Relaxed structures: amorphous La71Al20Si9 oxide

A learned potential made each cell by melting and quenching, and DFT then relaxed it at 0 K.

A cell of the glass, with its volume free (Al8La28O60Si3), relaxed in r2SCAN+rVV10:
99
Lattice="11.5132 0 0 0 11.5132 0 0 0 11.5132" pbc="T T T"
O 9.294 9.211 0.05
La 8.132 1.888 0.069
La 5.885 5.455 0.172
O 1.541 11.318 0.248
O 8.195 6.001 0.44
La 0.109 9.356 0.534
O 3.476 4.578 0.627
O 4.305 9.977 0.738
O 7.4 11.405 0.711
La 10.152 4.862 0.824
O 10.241 2.567 1.033
O 6.242 3.042 0.984
O 6.614 8.551 1.054
O 1.717 7.567 1.238
Al 8.809 10.459 1.177
O 10.215 0.021 1.29
O 3.865 1.804 1.562
O 0.772 5.169 1.695
O 10.516 7.398 1.98
La 3.884 7.741 2.195
O 5.829 6.24 2.326
Al 5.374 2.349 2.379
Al 0.576 6.799 2.391
La 8.159 7.402 2.446
La 2.595 11.39 2.359
Al 10.527 1.356 2.496
O 0.783 1.872 2.624
La 2.485 3.719 2.569
La 6.046 10.455 2.559
O 0.992 9.785 2.709
O 8.512 9.859 2.824
O 8.916 2.131 3.146
O 6.045 1.086 3.44
O 9.376 4.853 3.374
O 4.02 9.586 3.541
O 4.621 3.396 3.593
O 3.28 5.919 3.586
O 10.614 0.402 4.138
Si 8.799 3.484 4.084
O 0.707 6.937 4.144
La 11.088 9.492 4.367
La 5.59 5.385 4.479
O 2.834 0.71 4.629
O 7.143 7.328 4.621
O 7.318 3.717 4.685
La 8.259 0.353 4.848
Al 2.051 5.999 4.803
O 6.676 9.972 4.945
O 1.353 4.349 4.963
La 0.814 1.877 5.133
O 9.843 3.159 5.37
La 4.717 1.902 5.574
Si 6.613 8.501 5.608
La 10.591 5.395 5.683
O 9.912 7.692 5.766
La 3.416 9.97 5.861
O 5.151 8.078 6.159
O 2.585 6.601 6.321
O 0.942 9.745 6.293
O 9.481 10.241 6.319
O 4.988 4.255 6.551
Si 9.204 8.704 6.818
O 4.886 11.492 6.814
O 7.639 1.246 6.856
O 2.653 2.33 6.902
O 7.583 8.487 6.988
O 0.055 1.664 7.392
La 2.87 4.588 7.637
O 0.331 5.349 7.759
O 9.197 4.861 7.917
La 1.138 7.783 7.876
La 9.394 2.368 7.988
O 3.202 9.109 8.082
Al 1.646 1.848 8.231
La 6.679 4.33 8.203
O 9.916 8.543 8.266
La 11.159 10.749 8.254
La 4.825 7.524 8.506
La 6.357 11.505 8.517
O 1.552 0.339 9.046
Al 10.624 5.035 9.008
O 2.723 6.514 9.033
O 4.744 4.378 9.436
O 6.762 6.327 9.435
O 7.264 2.416 9.467
O 1.962 2.988 9.571
O 4.584 0.649 9.699
O 9.947 0.706 9.674
O 5.815 9.352 9.719
O 0.836 9.206 9.78
O 10.49 3.563 9.977
La 8.646 7.543 10.113
La 3.02 10.407 10.065
O 10.759 6.265 10.283
La 4.157 2.561 10.765
La 0.192 1.593 11
La 2.072 5.959 11.07
O 4.411 7.408 11.221
Al 5.425 8.91 11.364

A cell of the glass, with its volume free (Al8La28O62Si4), relaxed in r2SCAN+rVV10:
102
Lattice="11.6578 0 0 0 11.6578 0 0 0 11.6578" pbc="T T T"
La 5.457 2.219 0.03
O 9.787 6.833 0.234
La 7.648 8.096 0.253
O 10.418 2.141 0.44
O 2.756 8.46 0.408
O 6.971 4.007 0.534
La 1.108 1.264 0.938
La 8.531 0.809 1.211
O 0.58 4.476 1.27
O 3.449 2.295 1.426
O 8.356 9.939 1.396
O 6.128 0.792 1.715
O 4.572 5.558 1.851
O 0.065 8.57 1.913
O 5.907 7.814 2.143
O 4.242 10.422 2.114
La 10.617 6.513 2.474
O 10.985 0.545 2.557
La 2.6 4.263 2.551
La 10.714 3.009 2.763
La 6.947 4.326 2.788
O 8.437 6.047 2.841
La 2.329 9.29 2.81
O 1.882 11.613 2.825
O 8.468 2.568 2.924
Si 4.919 6.775 2.917
La 6.427 10.135 2.962
La 10.117 10.047 3.084
La 4.037 0.862 3.237
O 1.292 2.355 3.455
O 3.557 7.359 3.574
O 8.35 11.453 3.698
Al 0.549 0.52 3.917
O 10.954 4.811 4.217
O 5.678 6.031 4.175
O 9.825 8.097 4.319
O 5.704 2.839 4.392
O 2.632 4.704 4.719
O 0.23 10.469 4.709
O 5.754 11.474 4.919
La 7.794 1.577 5.007
La 7.736 6.916 5.049
O 2.894 10.215 5.019
O 6.988 9.041 5.083
O 11.266 1.418 5.204
O 3.569 1.819 5.432
O 8.381 4.216 5.523
Al 10.067 4.734 5.749
Si 4.905 2.669 5.819
La 1.377 3.066 5.943
Al 10.508 7.966 5.917
La 3.824 6.195 5.972
O 0.569 7.992 5.976
Al 1.5 9.533 5.951
Al 6.776 10.484 6.016
O 9.896 6.389 6.394
O 8.127 11.447 6.624
O 4.734 4.056 6.656
La 3.784 11.353 6.802
La 10.549 11.471 6.779
O 5.851 1.826 6.866
O 2.863 8.478 6.943
O 11.148 4.093 6.976
O 6.434 6.492 7.031
O 9.858 8.994 7.237
O 1.23 10.78 7.197
O 2.287 4.93 7.548
O 5.835 10.286 7.502
La 7.088 4.233 7.579
O 2.537 1.789 7.865
La 0.394 6.109 7.916
O 8.332 2.378 8.089
O 10.99 1.046 8.598
La 6.224 8.203 8.609
Si 2.861 8.442 8.572
La 6.945 0.642 8.745
Si 9.813 8.827 8.895
La 3.403 3.539 9.01
O 4.046 7.362 8.953
O 3.179 9.95 9.122
La 1.353 0.303 9.21
O 10.308 7.284 9.25
O 1.506 7.838 9.244
O 8.311 8.942 9.509
O 10.834 9.887 9.562
O 5.806 3.891 9.681
La 9.93 2.654 9.802
O 8.583 4.91 9.872
O 4.772 0.824 10.013
O 11.351 4.959 10.182
Al 9.917 5.977 10.387
O 1.298 2.628 10.558
Al 6.981 4.819 10.662
O 6.429 6.467 10.652
O 7.791 1.354 10.757
O 2.612 4.998 10.911
O 5.691 9.021 10.893
Al 1.014 4.289 11.182
La 0.552 8.805 11.221
La 4.11 6.767 11.317
La 4.086 10.491 11.352
O 1.521 11.003 11.431

A cell of the glass, with its volume free (Al8La28O62Si4), relaxed in r2SCAN+rVV10:
102
Lattice="11.714 0 0 0 11.714 0 0 0 11.714" pbc="T T T"
O 10.466 1.221 0.191
O 0.05 9.604 0.238
La 4.143 2.279 0.27
O 6.359 7.716 0.441
O 3.468 11.61 0.555
O 1.644 2.523 0.715
Si 9.942 2.476 1.075
La 4.688 6.31 1.11
La 7.154 0.225 1.317
O 10.009 5.994 1.385
O 6.847 4.998 1.499
O 8.39 2.39 1.572
O 9.216 10.71 1.85
O 4.014 4.062 1.958
La 7.854 7.016 2.005
O 11.008 2.931 2.214
O 5.544 10.212 2.175
O 5.246 1.466 2.262
Al 0.951 2.328 2.324
La -0.001 9.95 2.476
O 1.138 0.603 2.717
O 2.242 9.539 2.68
O 2.463 6.031 2.847
La 3.678 11.444 2.859
La 11.422 5.388 3.146
La 6.234 3.386 3.16
Si 3.011 4.522 3.161
O 1.651 3.644 3.272
O 5.868 7.048 3.333
Al 8.972 10.692 3.564
O 8.635 8.952 3.861
O 11.542 7.919 4.02
O 9.257 6.404 4.219
La 6.207 9.315 4.239
O 7.559 11.532 4.212
La 2.515 7.975 4.315
O 3.975 4.446 4.477
O 10.429 10.926 4.48
O 10.4 4.122 4.635
Al 9.862 7.972 4.701
O 7.266 4.582 4.927
O 5.818 2.214 5.176
Al 8.958 4.967 5.186
O 4.942 11.236 5.203
Al 6.366 0.566 5.384
La 0.677 0.164 5.504
O 4.547 8.373 5.47
O 1.506 2.18 5.58
La 5.397 6.151 5.592
O 2.002 9.787 5.711
La 3.579 2.825 6.354
O 9.858 8.303 6.406
O 2.632 6.752 6.466
La 11.48 3.459 6.668
La 9.171 10.871 6.809
O 7.326 0.756 6.855
O 9.064 4.686 6.923
O 6.799 9.617 6.918
O 10.529 1.366 7.001
La 0.445 8.363 7.042
La 7.069 3.223 7.094
La 3.971 9.934 7.162
O 5.116 4.633 7.346
O 0.059 5.987 7.277
O 11.523 10.563 7.301
O 6.87 6.908 7.451
Al 1.783 5.713 7.565
O 2.341 0.213 7.741
O 2.048 3.997 7.659
O 4.795 1.762 8.078
Si 6.829 8.441 8.054
La 9.475 6.596 8.32
Al 1.043 10.942 8.493
O 1.876 9.402 8.803
Al 3.54 0.851 8.903
O 5.389 8.504 8.877
O 8.145 8.571 9.003
O 11.399 3.49 9.072
O 8.967 11.353 9.062
O 7.912 2.662 9.209
O 2.248 6.128 9.23
La 4.613 6.204 9.171
La 6.669 0.468 9.266
O 10.966 8.192 9.339
La 10.129 1.667 9.411
O 4.477 11.152 9.405
O 0.153 11.693 9.758
O 2.683 1.762 10.112
La 1.48 3.92 10.146
O 9.068 5.856 10.601
La 1.219 7.91 10.642
La 9.517 9.773 10.582
O 5.029 4.734 10.873
O 7.14 10.658 11.11
La 7.33 3.88 11.169
O 0.088 5.673 11.229
O 3.58 7.649 11.248
O 6.283 1.761 11.297
La 5.01 9.581 11.32
Si 10.253 5.378 11.597
La 1.234 0.277 11.684
O 9.925 3.737 11.675

A cell of the glass, with its volume free (Al8La28O60Si3), relaxed in r2SCAN+rVV10:
99
Lattice="11.4313 0 0 0 11.4313 0 0 0 11.4313" pbc="T T T"
O 4.919 1.326 0.133
O 8.021 1.665 0.444
La 3.816 10.766 0.416
O 1.749 0.773 0.746
O 7.877 8.202 0.674
O 10.706 8.581 0.655
Si 7.995 0.077 0.815
O 1.036 3.631 0.827
La 10.519 2.024 0.976
O 4.824 8.696 1.142
O 6.212 4.207 1.17
O 2.765 6.704 1.348
O 9.487 11.159 1.374
O 2.096 9.256 1.524
Al 9.338 8.035 1.639
O 9.465 6.293 1.704
O 6.963 11.201 2.031
Al 3.365 8.211 2.092
La 0.366 5.683 2.23
O 3.616 3.14 2.253
La 5.669 1.879 2.378
La 4.429 5.38 2.366
La 0.118 9.976 2.596
O 4.079 0.113 2.659
La 6.606 8.821 2.801
O 10.356 3.915 2.854
La 8.071 4.804 2.92
La 2.05 1.421 3.049
O 9.045 8.913 3.112
O 11.02 1.095 3.154
O 6.429 6.564 3.184
O 7.561 2.437 3.629
O 4.036 8.195 3.728
O 2.166 5.459 3.79
La 8.646 0.199 3.873
O 11.224 7.637 3.875
O 1.796 10.734 4.171
O 5.27 4.48 4.462
O 6.654 10.491 4.675
Al 9.821 8.46 4.781
La 4.171 10.544 4.751
O 10.34 10.176 4.925
La 10.562 3.077 5.004
O 4.497 1.716 5.093
La 3.115 3.841 5.184
O 1.37 2.125 5.253
O 8.579 4.57 5.288
La 5.375 6.794 5.453
O 8.16 8.082 5.506
La 1.303 6.738 5.61
O 8.627 1.386 5.914
La 6.755 3.009 5.876
La 0.67 11.294 6.134
O 0.534 4.636 6.228
O 3.44 5.982 6.494
O 10.558 7.73 6.508
O 5.158 8.959 6.644
O 3.09 0.032 6.826
Al 4.152 1.451 6.85
La 7.294 9.901 6.874
La 8.552 6.23 6.967
O 1.404 8.762 7.143
O 6.276 5.48 7.177
O 10.858 1.66 7.319
O 5.766 1.145 7.449
O 3.546 3.036 7.412
Al 9.156 1.319 7.596
Si 11.287 8.625 7.691
O 10.685 10.119 7.783
La 1.156 3.059 8.004
La 3.488 9.554 8.264
O 8.349 2.67 8.417
O 8.377 11.408 8.414
La 4.344 5.4 8.647
O 9.593 5.296 8.718
O 8.063 8.184 8.927
O 11.15 7.988 9.184
Al 9.192 3.768 9.452
O 3.67 7.549 9.527
O 2.11 1.566 9.602
La 6.467 1.138 9.672
O 2.08 4.525 9.744
O 5.084 10.396 9.721
La 9.717 10.11 9.992
O 10.789 3.395 10.112
O 5.52 3.58 10.068
O 1.941 10.175 10.155
Al 1.244 0.337 10.493
O 10.958 0.487 10.534
La 9.373 6.679 10.531
La 6.199 8.408 10.466
O 6.081 6.023 10.59
O 8.125 4.34 10.765
Al 0.628 4.442 10.755
La 1.616 7.85 10.874
O 7.557 10.691 10.922
Si 6.501 4.507 11.006
La 3.209 2.845 11.236
O 0.126 6.019 11.222

A cell of the glass, with its volume free (Al8La28O62Si4), relaxed in r2SCAN+rVV10:
102
Lattice="11.649 0 0 0 11.649 0 0 0 11.649" pbc="T T T"
O 3.513 5.654 0.052
La 7.349 8.351 0.097
O 3.525 1 0.313
La 11.086 2.8 0.401
O 10.545 5.167 0.387
O 2.082 9.979 0.4
O 6.842 5.861 0.534
O 0.72 7.043 0.678
O 5.825 2.457 0.858
La 3.064 7.754 0.856
La 11.096 9.166 0.977
La 3.251 3.697 1.122
O 5.774 11.124 1.096
O 11.124 0.297 1.228
Al 4.973 1.016 1.324
O 8.827 9.822 1.396
Si 11.29 6.08 1.51
O 1.32 2.592 1.714
La 1.743 0.298 1.873
Si 6.297 5.991 2.086
O 8.369 0.91 2.249
La 7.848 3.228 2.19
O 10.361 7.151 2.32
O 5.791 7.543 2.322
O 5.192 4.844 2.399
O 0.505 5.15 2.517
O 10.44 2.981 2.75
O 4.208 1.222 2.923
La 7.296 10.65 2.869
O 7.597 5.646 3.06
O 2.576 7.989 3.147
Al 0.64 3.377 3.28
O 0.343 10.091 3.431
O 2.604 4.001 3.507
La 10.336 0.807 3.652
O 3.143 10.635 3.758
Al 1.863 9.392 3.913
O 0.862 1.551 3.964
O 6.653 2.631 4.074
Si 4.142 0.222 4.213
La 8.992 7.141 4.182
La 4.844 8.494 4.364
La 4.697 3.856 4.521
La 1.663 6.051 4.543
O 5.56 11.165 4.558
O 7.229 8.756 4.655
O 8.737 10.929 4.881
O 0.382 4.036 5.035
O 4.258 6.225 4.995
O 10.961 6.855 5.271
O 3.62 1.074 5.486
O 1.848 8.841 5.568
La 7.383 1.307 5.706
O 9.529 1.933 5.74
Al 7.922 9.748 5.98
La 11.276 9.687 6.045
La 1.351 2.146 6.082
O 3.175 3.8 6.463
O 6.496 5.278 6.482
Al 5.194 6.424 6.495
O 5.056 8.167 6.628
O 9.191 8.767 6.668
La 10.76 5.157 6.881
O 11.627 0.192 7.116
O 1.632 5.946 7.151
O 7.168 10.799 7.203
O 6.258 2.496 7.45
Si 2.85 4.919 7.576
Al 6.99 4.125 7.706
La 2.742 8.357 7.742
La 4.245 0.889 7.779
O 4.129 5.942 7.814
La 10.005 1.854 8.029
O 0.236 3.387 7.966
O 8.751 4.028 7.98
O 0.359 9.12 8.11
O 2.304 1.57 8.622
O 3.21 10.533 8.626
Al 7.23 11.136 8.923
O 2.583 4.262 9.012
O 10.586 6.23 8.958
La 9.703 8.54 9.124
O 8.304 0.854 9.297
La 0.891 11.164 9.277
Al 1.302 2.855 9.351
O 6.451 4.434 9.392
O 5.702 0.21 9.486
O 7.372 7.116 9.711
O 11.536 1.608 9.92
O 2.649 7.53 9.863
La 5.091 6.295 10.048
La 1.029 5.936 10.137
O 7.846 10.005 10.089
La 6.655 2.365 10.315
La 8.753 5.42 10.356
O 10.72 10.265 10.522
La 4.174 10.533 10.842
O 1.22 3.718 10.92
O 9.59 7.724 11.244
O 5.001 8.423 11.217
O 8.609 2.844 11.449
La 9.164 0.062 11.53

A cell of the glass, with its volume free (Al8La28O60Si3), relaxed in r2SCAN+rVV10:
99
Lattice="11.5381 0 0 0 11.5381 0 0 0 11.5381" pbc="T T T"
O 1.871 4.865 0.077
O 4.006 6.805 0.104
O 1.264 7.65 0.162
O 9.86 8.135 0.244
O 11.42 2.751 0.367
Al 4.065 8.542 0.521
O 5.629 9.251 0.83
O 8.381 10.899 1.031
O 0.193 0.382 1.475
O 4.491 3.819 1.516
O 4.324 0.227 1.732
O 7.704 4.099 1.743
Si 1.446 8.132 1.716
O 0.612 9.506 1.749
Si 0.141 1.973 1.781
La 9.872 6.54 1.94
O 7.606 7.204 1.91
O 2.995 8.664 1.949
La 5.765 5.775 2.259
O 1.545 2.301 2.581
La 6.379 10.72 2.618
La 2.304 10.976 2.585
O 0.901 7.006 2.687
La 10.13 10.371 2.657
O 10.437 2.347 2.818
La 4.375 2.216 3.057
Al 7.329 3.13 3.134
La 1.999 4.919 3.141
O 6.79 1.488 3.237
O 3.799 6.2 3.195
O 9.954 8.233 3.555
O 11.069 5.074 3.653
Al 10.233 3.636 4.021
O 6.045 3.976 4.052
O 8.277 10.675 4.151
O 8.493 3.667 4.366
O 5.68 9.418 4.353
O 11.123 0.01 4.572
O 3.144 0.169 4.63
O 1.76 9.21 4.58
O 3.038 3.31 4.69
O 6.282 6.413 4.745
La 7.892 8.262 4.779
La 4.01 7.583 5.001
Al 7.351 5.004 5.14
La 1.23 1.838 5.242
La 0.056 7.391 5.166
La 8.913 1.027 5.336
O 2.038 6.032 5.45
O 10.651 2.987 5.615
Al 2.523 10.359 5.638
O 8.723 6.083 5.667
La 4.611 4.124 6.21
Al 11.314 10.74 6.164
O 10.466 9.224 6.269
O 3.699 9.462 6.54
La 5.705 10.853 6.452
O 1.407 11.213 6.665
O 5.048 1.844 6.795
O 6.991 4.319 6.787
O 7.213 8.93 6.938
O 10.332 0.289 7.162
O 7.618 0.477 7.151
La 9.733 4.621 7.187
O 4.484 6.614 7.181
O 1.403 2.612 7.347
O 11.273 6.24 7.359
La 1.794 5.077 7.702
La 6.763 6.727 7.979
La 9.072 9.907 8.178
La 3.211 1.393 8.356
O 3.75 3.862 8.442
La 6.792 2.318 8.451
O 4.694 10.934 8.609
La 3.766 8.486 8.719
O 9.032 3.032 8.793
La 11.169 1.774 8.867
O 8.696 7.42 9.143
O 11.199 9.288 9.206
O 0.164 4.153 9.361
O 2.145 6.709 9.371
O 5.772 7.936 9.593
O 1.445 0.694 9.79
La 10.902 7.126 9.794
O 4.812 1.88 10.079
O 6.682 4.405 10.094
O 7.58 10.454 10.148
O 9.943 0.111 10.389
La 4.474 4.061 10.711
La 5.194 11.253 10.81
O 3.296 9.629 10.881
La 0.614 10.414 10.852
O 7.618 1.394 10.951
Al 0.297 4.257 11.107
Al 2.376 6.451 11.075
Si 8.458 11.535 11.05
La 8.549 3.625 11.185
La 7.586 8.26 11.265
O 10.411 5.249 11.493
